Relaxed structures from a DFT study of Be on Si's site in SiC (P63mc)

They can include metastable forms and reference structures, such as a clean host or a free molecule. Learned potentials proposed many of the starting structures, and made any amorphous part.

A periodic cell (BeC200Si199, net moment 2 μB), relaxed in HSE06:
400
Lattice="15.3638 0 0 -7.6819 13.3055 0 0 0 20.1123" pbc="T T T"
Si -0.001 0.001 -0.001
Si 9.215 0.002 -0.001
Si 12.29 0.001 -0.001
Si -1.537 2.661 -0.002
Si 4.612 2.66 0.006
Si 10.749 2.66 -0.001
Si 0 5.322 0
Si 12.289 5.322 0
Si -4.611 7.984 -0.001
Si -1.537 7.985 0
Si 1.536 7.984 -0.002
Si 4.608 7.984 -0.001
Si 7.681 7.984 -0.001
Si -6.147 10.645 -0.001
Si -3.074 10.648 -0.002
Si -0.002 10.65 -0.001
Si 3.072 10.646 -0.001
Si 6.145 10.645 -0.001
C 12.291 -0.001 1.886
C 15.362 -0.001 1.885
C -1.537 2.662 1.885
C 1.541 2.661 1.884
C 4.609 2.661 1.862
C 7.743 2.701 1.851
C 10.751 2.662 1.886
C -3.074 5.322 1.886
C 0.001 5.322 1.886
C 3.076 5.318 1.884
C 6.144 5.328 1.884
C 9.219 5.324 1.885
C -4.609 7.983 1.885
C -1.537 7.985 1.886
C 1.535 7.983 1.885
C 4.609 7.985 1.885
C 7.68 7.985 1.886
C -3.074 10.643 1.885
C -0.003 10.647 1.886
C 3.073 10.645 1.886
C 6.145 10.645 1.886
C 9.216 10.645 1.886
C -1.54 13.232 1.851
C -4.615 13.304 1.884
C 1.54 13.304 1.886
Si 0.004 1.77 2.517
Si 3.098 1.768 2.516
Si 9.206 1.758 2.532
Si 12.291 1.769 2.519
Si -1.536 4.436 2.516
Si 1.541 4.433 2.515
Si 4.627 4.417 2.516
Si 7.665 4.44 2.527
Si 10.752 4.435 2.518
Si -3.073 7.097 2.516
Si 0 7.096 2.516
Si 3.078 7.095 2.517
Si 6.144 7.099 2.516
Si 9.214 7.1 2.518
Si -4.615 9.759 2.518
Si -1.537 9.761 2.518
Si 1.54 9.76 2.519
Si 4.609 9.758 2.515
Si 7.68 9.758 2.515
Si -6.148 12.419 2.516
Si -3.085 12.431 2.527
Si 0.008 12.437 2.532
Si 3.075 12.417 2.517
Si 6.145 12.418 2.515
Be 6.06 1.824 2.647
C 0.002 1.774 4.406
C 3.077 1.772 4.405
C 6.155 1.768 4.404
C 9.22 1.771 4.412
C 12.292 1.774 4.408
C -1.536 4.435 4.407
C 1.538 4.434 4.406
C 4.613 4.433 4.405
C 7.681 4.436 4.41
C 10.754 4.435 4.408
C -3.073 7.096 4.407
C 0 7.096 4.407
C 3.074 7.095 4.406
C 6.146 7.096 4.407
C 9.218 7.097 4.408
C -4.61 9.758 4.408
C -1.536 9.758 4.408
C 1.537 9.757 4.408
C 4.609 9.757 4.407
C 7.682 9.758 4.407
C -6.146 12.419 4.407
C -3.074 12.419 4.41
C 0.003 12.418 4.412
C 3.073 12.418 4.408
C 6.146 12.419 4.407
Si 0.001 0 5.029
Si 3.074 0.002 5.03
Si 6.147 0.02 5.02
Si 9.219 0 5.035
Si 12.292 0 5.03
Si 4.629 2.65 5.015
Si 7.665 2.65 5.02
Si -1.535 2.661 5.028
Si 1.542 2.66 5.026
Si 10.754 2.661 5.03
Si -3.073 5.322 5.029
Si 0.002 5.321 5.028
Si 3.077 5.318 5.026
Si 6.145 5.32 5.03
Si 9.217 5.321 5.03
Si -4.609 7.983 5.029
Si -1.536 7.984 5.029
Si 1.537 7.982 5.028
Si 4.61 7.983 5.029
Si 7.681 7.983 5.029
Si -6.146 10.645 5.029
Si -3.072 10.647 5.03
Si -0.001 10.645 5.03
Si 3.073 10.644 5.03
Si 6.146 10.644 5.029
C 0 0 6.914
C 3.073 0 6.915
C 9.22 -0.001 6.918
C 12.292 0 6.915
C -1.535 2.661 6.914
C 1.538 2.661 6.912
C 4.61 2.661 6.911
C 7.686 2.663 6.915
C 10.756 2.661 6.915
C -3.072 5.322 6.914
C 0.001 5.322 6.913
C 3.074 5.321 6.912
C 6.146 5.322 6.915
C 9.219 5.323 6.915
C -4.609 7.983 6.914
C -1.536 7.983 6.914
C 1.537 7.983 6.914
C 4.609 7.983 6.914
C 7.682 7.983 6.914
C -6.145 10.644 6.914
C -3.073 10.644 6.915
C 0.001 10.643 6.915
C 3.073 10.644 6.915
C 6.146 10.644 6.914
C -1.535 13.301 6.915
Si 1.538 0.887 7.542
Si 4.612 0.887 7.54
Si 7.68 0.888 7.541
Si 10.755 0.887 7.544
Si 13.828 0.887 7.543
Si 0.002 3.548 7.542
Si 3.076 3.547 7.54
Si 6.147 3.545 7.54
Si 9.218 3.547 7.543
Si 12.292 3.548 7.543
Si -1.536 6.209 7.542
Si 1.538 6.208 7.542
Si 4.61 6.208 7.542
Si 7.682 6.209 7.543
Si 10.755 6.209 7.543
Si -3.072 8.87 7.543
Si 0 8.87 7.543
Si 3.073 8.87 7.543
Si 6.146 8.87 7.543
Si 9.218 8.87 7.543
Si -4.609 11.532 7.543
Si -1.536 11.533 7.543
Si 1.536 11.531 7.544
Si 4.609 11.531 7.543
Si 7.682 11.532 7.543
C 1.536 0.887 9.434
C 4.609 0.887 9.434
C 7.682 0.887 9.435
C 10.755 0.887 9.435
C 13.828 0.887 9.434
C 0 3.548 9.434
C 3.073 3.548 9.433
C 6.146 3.548 9.434
C 9.22 3.549 9.435
C 12.292 3.548 9.434
C -1.536 6.209 9.434
C 1.537 6.209 9.434
C 4.609 6.209 9.434
C 7.682 6.209 9.434
C 10.755 6.209 9.435
C -3.073 8.87 9.435
C 0 8.87 9.435
C 3.073 8.87 9.434
C 6.146 8.87 9.435
C 9.218 8.87 9.434
C -4.609 11.531 9.435
C -1.536 11.53 9.435
C 1.536 11.531 9.435
C 4.609 11.532 9.435
C 7.682 11.532 9.435
Si 0 0 10.055
Si 3.073 0 10.054
Si 6.146 0 10.054
Si 9.218 0 10.055
Si 12.291 0 10.056
Si -1.536 2.661 10.055
Si 1.537 2.661 10.054
Si 4.609 2.661 10.053
Si 7.682 2.661 10.054
Si 10.755 2.662 10.056
Si -3.073 5.322 10.055
Si 0 5.322 10.055
Si 3.073 5.322 10.054
Si 6.146 5.322 10.054
Si 9.219 5.322 10.055
Si -4.609 7.983 10.055
Si -1.536 7.983 10.055
Si 1.536 7.983 10.055
Si 4.609 7.983 10.055
Si 7.682 7.983 10.055
Si -6.145 10.645 10.055
Si -3.073 10.644 10.055
Si 0 10.644 10.056
Si 3.073 10.644 10.056
Si 6.146 10.644 10.056
C 0 0 11.941
C 3.072 0 11.941
C 6.145 0 11.941
C 9.218 0 11.941
C 12.291 0 11.942
C -1.537 2.661 11.941
C 1.536 2.661 11.941
C 4.609 2.662 11.94
C 7.682 2.662 11.941
C 10.755 2.661 11.942
C -3.073 5.323 11.942
C 0 5.323 11.941
C 3.072 5.323 11.941
C 6.145 5.323 11.941
C 9.218 5.323 11.942
C -4.609 7.984 11.942
C -1.537 7.983 11.942
C 1.536 7.983 11.941
C 4.609 7.984 11.941
C 7.682 7.984 11.941
C -6.146 10.645 11.941
C -3.073 10.644 11.942
C 0 10.644 11.942
C 3.073 10.645 11.942
C 6.145 10.645 11.942
Si 0 1.774 12.569
Si 3.072 1.774 12.568
Si 6.145 1.774 12.568
Si 9.218 1.774 12.569
Si 12.291 1.774 12.57
Si -1.537 4.435 12.57
Si 1.536 4.435 12.569
Si 4.609 4.436 12.568
Si 7.681 4.436 12.569
Si 10.754 4.436 12.57
Si -3.073 7.097 12.57
Si 0 7.096 12.57
Si 3.072 7.097 12.569
Si 6.145 7.097 12.569
Si 9.218 7.097 12.57
Si -4.61 9.758 12.57
Si -1.537 9.758 12.57
Si 1.536 9.758 12.57
Si 4.609 9.758 12.57
Si 7.681 9.758 12.57
Si -6.146 12.419 12.569
Si -3.073 12.419 12.569
Si 0 12.419 12.569
Si 3.072 12.419 12.57
Si 6.145 12.419 12.57
C -0.001 1.774 14.461
C 3.071 1.774 14.46
C 6.145 1.775 14.459
C 9.218 1.775 14.461
C 12.291 1.774 14.462
C -1.537 4.436 14.462
C 1.536 4.436 14.461
C 4.608 4.436 14.46
C 7.681 4.436 14.461
C 10.754 4.436 14.462
C -3.073 7.097 14.462
C -0.001 7.097 14.462
C 3.072 7.097 14.461
C 6.145 7.097 14.461
C 9.218 7.097 14.462
C -4.61 9.758 14.462
C -1.537 9.758 14.462
C 1.536 9.758 14.462
C 4.608 9.758 14.462
C 7.681 9.758 14.462
C -6.147 12.419 14.461
C -3.074 12.419 14.461
C -0.001 12.419 14.461
C 3.072 12.419 14.462
C 6.145 12.419 14.462
Si -0.001 0.001 15.083
Si 3.071 0.001 15.081
Si 6.144 0.001 15.08
Si 9.218 0.001 15.082
Si 12.29 0 15.083
Si -1.537 2.662 15.083
Si 1.535 2.661 15.081
Si 4.608 2.662 15.08
Si 7.681 2.662 15.08
Si 10.754 2.661 15.082
Si -3.073 5.323 15.083
Si -0.001 5.323 15.083
Si 3.072 5.323 15.081
Si 6.144 5.323 15.081
Si 9.217 5.323 15.081
Si -4.61 7.984 15.083
Si -1.537 7.984 15.083
Si 1.536 7.984 15.083
Si 4.608 7.984 15.083
Si 7.681 7.984 15.083
Si -6.147 10.645 15.083
Si -3.074 10.645 15.081
Si -0.001 10.645 15.082
Si 3.072 10.645 15.083
Si 6.145 10.645 15.083
C -0.001 0.001 16.969
C 3.071 0 16.967
C 6.144 0.001 16.966
C 9.217 0.001 16.968
C 12.29 0.001 16.97
C -1.538 2.662 16.97
C 1.534 2.661 16.967
C 4.607 2.662 16.964
C 7.68 2.662 16.966
C 10.754 2.661 16.968
C -3.074 5.323 16.97
C -0.001 5.323 16.97
C 3.072 5.324 16.967
C 6.144 5.324 16.967
C 9.217 5.324 16.968
C -4.61 7.984 16.97
C -1.537 7.984 16.97
C 1.535 7.984 16.97
C 4.608 7.985 16.969
C 7.681 7.984 16.969
C -6.147 10.645 16.969
C -3.075 10.645 16.968
C -0.001 10.645 16.968
C 3.072 10.645 16.97
C 6.144 10.645 16.97
Si 1.535 0.888 17.597
Si 4.606 0.889 17.593
Si 7.681 0.888 17.593
Si 10.753 0.888 17.597
Si 13.826 0.888 17.598
Si -0.001 3.549 17.597
Si 3.071 3.549 17.595
Si 9.216 3.549 17.593
Si 12.289 3.549 17.598
Si 6.142 3.55 17.593
Si -1.537 6.21 17.598
Si 1.536 6.21 17.597
Si 4.608 6.21 17.597
Si 7.68 6.21 17.597
Si 10.753 6.21 17.598
Si -3.074 8.871 17.598
Si -0.001 8.872 17.598
Si 3.072 8.871 17.598
Si 6.144 8.871 17.598
Si 9.217 8.871 17.598
Si -4.611 11.533 17.597
Si -1.538 11.533 17.593
Si 1.535 11.533 17.597
Si 4.608 11.532 17.598
Si 7.681 11.532 17.598
C 1.535 0.887 19.489
C 4.604 0.889 19.482
C 7.68 0.888 19.484
C 10.752 0.887 19.49
C 13.826 0.887 19.49
C -0.001 3.548 19.49
C 3.071 3.549 19.482
C 12.289 3.548 19.491
C 6.141 3.551 19.482
C 9.218 3.55 19.484
C -1.537 6.21 19.491
C 1.536 6.21 19.49
C 4.609 6.21 19.489
C 7.681 6.21 19.489
C 10.753 6.21 19.491
C -3.074 8.872 19.491
C -0.001 8.873 19.491
C 3.072 8.872 19.49
C 6.145 8.871 19.49
C 9.217 8.871 19.49
C -4.611 11.532 19.489
C -1.538 11.531 19.484
C 1.535 11.534 19.49
C 4.608 11.532 19.491
C 7.681 11.532 19.49
Si 3.073 0.001 20.11
Si 6.14 0.014 20.103
Si 1.54 2.662 20.11
Si 7.667 2.659 20.103
Si 3.074 5.319 20.11
Si 6.145 5.322 20.11
Si 9.215 5.321 20.11

A periodic cell (BeC200Si199, charge -1, net moment 1 μB), relaxed in HSE06:
400
Lattice="15.3638 0 0 -7.6819 13.3055 0 0 0 20.1123" pbc="T T T"
Si 0 0 0.001
Si 3.077 0.002 0.003
Si 6.149 0.007 0.039
Si 9.211 0.004 0.005
Si 12.288 0.002 0.001
Si -1.538 2.661 0
Si 1.539 2.66 0
Si 7.678 2.654 0.039
Si 10.748 2.663 0.003
Si -3.074 5.322 0
Si 0.001 5.322 0
Si 3.075 5.321 0
Si 6.146 5.317 0.003
Si 9.217 5.317 0.005
Si -4.609 7.983 0.002
Si -1.537 7.985 0
Si 1.535 7.985 0
Si 4.609 7.983 0.001
Si 7.682 7.982 0.001
Si -6.144 10.645 0.001
Si -3.069 10.648 0.005
Si -0.005 10.649 0.003
Si 3.07 10.647 0.001
Si 6.145 10.645 0.001
C 4.48 2.736 1.832
C 6.138 0 1.885
C 9.215 0.002 1.886
C 12.289 0 1.886
C 1.529 2.66 1.886
C 7.678 2.668 1.885
C 10.756 2.661 1.886
C 13.826 2.661 1.886
C -3.073 5.323 1.886
C 0.001 5.322 1.886
C 3.07 5.329 1.886
C 6.151 5.327 1.886
C 9.216 5.327 1.888
C -4.61 7.984 1.887
C -1.537 7.983 1.886
C 1.536 7.985 1.886
C 4.61 7.985 1.887
C 7.682 7.985 1.886
C -3.078 10.644 1.888
C 0.001 10.644 1.887
C 3.072 10.646 1.886
C 6.145 10.645 1.886
C 9.217 10.643 1.886
C -4.61 13.299 1.886
C 7.681 13.304 1.887
Si -0.004 1.771 2.516
Si 3.071 1.754 2.527
Si 9.187 1.786 2.507
Si 12.284 1.775 2.514
Si -1.538 4.435 2.514
Si 1.539 4.434 2.515
Si 4.626 4.447 2.527
Si 7.679 4.401 2.511
Si 10.749 4.434 2.512
Si -3.074 7.097 2.513
Si -0.001 7.097 2.514
Si 3.073 7.102 2.516
Si 6.149 7.095 2.514
Si 9.218 7.093 2.513
Si -4.606 9.759 2.513
Si -1.538 9.763 2.512
Si 1.533 9.763 2.514
Si 4.607 9.759 2.514
Si 7.682 9.757 2.514
Si -6.142 12.416 2.514
Si -3.045 12.438 2.511
Si -0.026 12.44 2.507
Si 3.063 12.424 2.513
Si 6.143 12.419 2.514
Be 6.339 1.663 2.598
C -0.001 1.774 4.407
C 3.072 1.771 4.41
C 6.147 1.774 4.409
C 9.216 1.776 4.405
C 12.29 1.775 4.407
C -1.536 4.435 4.406
C 1.537 4.435 4.407
C 4.611 4.437 4.41
C 7.682 4.437 4.407
C 10.754 4.436 4.406
C -3.073 7.096 4.406
C 0 7.096 4.406
C 3.072 7.097 4.407
C 6.146 7.098 4.407
C 9.218 7.097 4.407
C -4.61 9.757 4.407
C -1.537 9.757 4.406
C 1.535 9.758 4.407
C 4.608 9.758 4.407
C 7.681 9.758 4.407
C -6.147 12.418 4.407
C -3.074 12.418 4.407
C -0.003 12.42 4.405
C 3.071 12.42 4.406
C 6.144 12.419 4.407
Si 0 -0.001 5.026
Si 6.142 0.029 5.009
Si 9.21 0.005 5.019
Si 12.287 0.001 5.025
Si 4.639 2.644 5.004
Si 1.541 2.659 5.026
Si 7.655 2.65 5.009
Si 10.746 2.659 5.022
Si 13.825 2.661 5.026
Si 0.001 5.322 5.026
Si 3.077 5.319 5.026
Si 6.15 5.318 5.025
Si 9.213 5.318 5.023
Si 12.288 5.322 5.025
Si -4.61 7.984 5.025
Si -1.537 7.986 5.025
Si 1.536 7.985 5.026
Si 4.61 7.983 5.026
Si 7.682 7.983 5.026
Si -6.145 10.645 5.026
Si 3.07 10.647 5.025
Si 6.145 10.645 5.026
Si -3.072 10.651 5.023
Si -0.003 10.653 5.022
Si -4.604 13.303 5.025
C -0.001 0 6.914
C 3.072 0 6.914
C 9.217 0.001 6.912
C 12.29 0.001 6.913
C -1.537 2.662 6.914
C 1.536 2.661 6.914
C 4.606 2.663 6.91
C 7.685 2.664 6.915
C 10.754 2.662 6.913
C -3.073 5.323 6.913
C 0 5.322 6.913
C 3.072 5.323 6.914
C 6.146 5.323 6.914
C 9.219 5.323 6.914
C -4.609 7.983 6.914
C -1.537 7.983 6.913
C 1.536 7.984 6.914
C 4.609 7.984 6.914
C 7.682 7.984 6.914
C -6.146 10.644 6.914
C -3.073 10.644 6.914
C -0.001 10.644 6.913
C 3.072 10.645 6.913
C 6.145 10.645 6.914
C -1.537 13.301 6.915
Si 1.538 0.887 7.54
Si 4.613 0.889 7.536
Si 7.677 0.89 7.535
Si 10.751 0.888 7.538
Si 13.826 0.887 7.54
Si 0 3.548 7.54
Si 3.077 3.546 7.538
Si 6.146 3.544 7.536
Si 9.215 3.547 7.539
Si 12.289 3.548 7.54
Si -1.537 6.21 7.54
Si 1.537 6.209 7.54
Si 4.61 6.208 7.54
Si 7.682 6.208 7.54
Si 10.753 6.209 7.54
Si -3.073 8.872 7.54
Si -0.001 8.873 7.54
Si 3.072 8.871 7.54
Si 6.145 8.87 7.541
Si 9.218 8.87 7.541
Si -4.608 11.533 7.54
Si -1.537 11.535 7.539
Si 1.534 11.534 7.538
Si 4.608 11.532 7.54
Si 7.682 11.532 7.541
C 1.536 0.887 9.434
C 4.608 0.888 9.433
C 7.682 0.887 9.433
C 10.754 0.888 9.433
C 13.827 0.887 9.434
C -0.001 3.548 9.434
C 3.072 3.549 9.434
C 6.145 3.549 9.433
C 9.219 3.549 9.435
C 12.291 3.549 9.434
C -1.537 6.209 9.434
C 1.536 6.21 9.434
C 4.609 6.21 9.434
C 7.682 6.21 9.434
C 10.755 6.21 9.434
C -3.073 8.87 9.434
C 0 8.87 9.434
C 3.072 8.871 9.434
C 6.145 8.871 9.434
C 9.218 8.871 9.434
C -4.609 11.531 9.434
C -1.537 11.53 9.435
C 1.536 11.532 9.433
C 4.609 11.532 9.434
C 7.682 11.532 9.434
Si 0 0.001 10.054
Si 3.074 0.001 10.053
Si 6.145 0 10.052
Si 9.217 0.001 10.053
Si 12.29 0.001 10.054
Si -1.537 2.662 10.054
Si 1.537 2.662 10.053
Si 4.609 2.661 10.052
Si 7.681 2.661 10.052
Si 10.754 2.662 10.054
Si -3.073 5.322 10.054
Si 0 5.322 10.054
Si 3.073 5.322 10.053
Si 6.145 5.321 10.053
Si 9.218 5.322 10.054
Si -4.609 7.983 10.054
Si -1.537 7.984 10.054
Si 1.536 7.984 10.054
Si 4.609 7.983 10.054
Si 7.682 7.983 10.054
Si -6.145 10.645 10.054
Si -3.072 10.645 10.054
Si -0.001 10.645 10.054
Si 3.071 10.645 10.054
Si 6.145 10.645 10.054
C 0 0 11.941
C 3.072 0 11.941
C 6.145 0 11.94
C 9.218 0 11.941
C 12.291 0 11.941
C -1.537 2.661 11.941
C 1.536 2.661 11.941
C 4.609 2.661 11.94
C 7.682 2.661 11.94
C 10.755 2.661 11.941
C -3.073 5.322 11.941
C 0 5.322 11.941
C 3.073 5.323 11.941
C 6.145 5.323 11.941
C 9.218 5.323 11.941
C -4.609 7.984 11.941
C -1.537 7.983 11.941
C 1.536 7.984 11.941
C 4.609 7.984 11.941
C 7.682 7.984 11.941
C -6.146 10.645 11.941
C -3.073 10.644 11.941
C 0 10.644 11.941
C 3.073 10.645 11.941
C 6.145 10.645 11.941
Si 0 1.774 12.569
Si 3.073 1.774 12.569
Si 6.146 1.774 12.569
Si 9.218 1.774 12.57
Si 12.291 1.774 12.57
Si -1.537 4.435 12.57
Si 1.536 4.435 12.569
Si 4.609 4.435 12.569
Si 7.682 4.435 12.57
Si 10.754 4.435 12.57
Si -3.073 7.097 12.57
Si 0 7.097 12.57
Si 3.073 7.097 12.569
Si 6.145 7.096 12.57
Si 9.218 7.096 12.57
Si -4.609 9.758 12.57
Si -1.537 9.758 12.57
Si 1.536 9.758 12.57
Si 4.609 9.758 12.57
Si 7.682 9.758 12.57
Si -6.145 12.419 12.57
Si -3.073 12.419 12.57
Si 0 12.419 12.57
Si 3.072 12.419 12.57
Si 6.145 12.419 12.57
C -0.001 1.774 14.461
C 3.073 1.774 14.461
C 6.146 1.774 14.46
C 9.218 1.774 14.461
C 12.291 1.774 14.462
C -1.537 4.435 14.462
C 1.536 4.435 14.461
C 4.609 4.435 14.461
C 7.682 4.435 14.461
C 10.755 4.435 14.462
C -3.073 7.096 14.462
C 0 7.096 14.462
C 3.073 7.097 14.461
C 6.145 7.097 14.462
C 9.218 7.097 14.462
C -4.61 9.757 14.462
C -1.537 9.758 14.462
C 1.536 9.758 14.462
C 4.609 9.758 14.462
C 7.682 9.758 14.462
C -6.146 12.419 14.462
C -3.073 12.419 14.461
C 0 12.419 14.461
C 3.072 12.419 14.462
C 6.145 12.419 14.462
Si 0 0 15.084
Si 3.073 0 15.084
Si 6.146 0 15.085
Si 9.217 0.001 15.086
Si 12.29 0 15.085
Si -1.537 2.661 15.084
Si 1.536 2.661 15.083
Si 4.61 2.661 15.084
Si 7.682 2.661 15.085
Si 10.754 2.661 15.085
Si -3.073 5.322 15.084
Si 0 5.322 15.084
Si 3.073 5.323 15.083
Si 6.146 5.322 15.084
Si 9.218 5.322 15.085
Si -4.61 7.984 15.085
Si -1.537 7.984 15.084
Si 1.536 7.984 15.084
Si 4.609 7.984 15.084
Si 7.682 7.983 15.085
Si -6.146 10.645 15.085
Si -3.073 10.645 15.085
Si 0 10.645 15.085
Si 3.072 10.645 15.085
Si 6.145 10.645 15.084
C 0 0 16.969
C 3.073 0 16.969
C 6.146 0 16.967
C 9.217 0.001 16.97
C 12.291 0 16.97
C -1.537 2.661 16.969
C 1.535 2.66 16.967
C 4.61 2.661 16.968
C 7.683 2.661 16.967
C 10.754 2.661 16.968
C -3.073 5.322 16.969
C 0 5.322 16.969
C 3.073 5.323 16.967
C 6.146 5.322 16.969
C 9.218 5.322 16.968
C -4.609 7.983 16.969
C -1.537 7.984 16.969
C 1.536 7.984 16.969
C 4.609 7.984 16.969
C 7.682 7.983 16.97
C -6.146 10.645 16.97
C -3.073 10.645 16.968
C 0 10.645 16.968
C 3.072 10.645 16.97
C 6.145 10.645 16.97
Si 1.538 0.887 17.6
Si 4.612 0.884 17.602
Si 7.68 0.888 17.608
Si 10.753 0.888 17.602
Si 13.827 0.887 17.6
Si 0 3.548 17.599
Si 3.073 3.548 17.594
Si 6.149 3.547 17.602
Si 9.217 3.547 17.604
Si 12.289 3.548 17.6
Si -1.537 6.21 17.6
Si 1.537 6.209 17.599
Si 4.61 6.209 17.6
Si 7.682 6.208 17.601
Si 10.753 6.209 17.601
Si -3.073 8.872 17.601
Si 0 8.872 17.6
Si 3.073 8.871 17.6
Si 6.146 8.87 17.6
Si 9.218 8.87 17.6
Si -4.608 11.532 17.601
Si -1.537 11.533 17.604
Si 1.535 11.533 17.602
Si 4.608 11.532 17.6
Si 7.682 11.532 17.6
C 1.537 0.886 19.49
C 4.611 0.884 19.488
C 7.681 0.888 19.491
C 10.754 0.887 19.491
C 13.827 0.887 19.491
C 0 3.548 19.49
C 6.15 3.548 19.488
C 9.216 3.548 19.487
C 12.291 3.548 19.49
C 3.068 3.551 19.482
C -1.536 6.209 19.49
C 1.537 6.209 19.49
C 4.61 6.209 19.49
C 7.682 6.209 19.491
C 10.754 6.209 19.491
C -3.073 8.871 19.491
C 0 8.871 19.49
C 3.073 8.871 19.491
C 6.145 8.871 19.491
C 9.218 8.871 19.491
C -4.609 11.532 19.491
C -1.537 11.534 19.487
C 1.536 11.532 19.491
C 4.609 11.532 19.491
C 7.682 11.531 19.491
Si 4.62 2.655 20.096
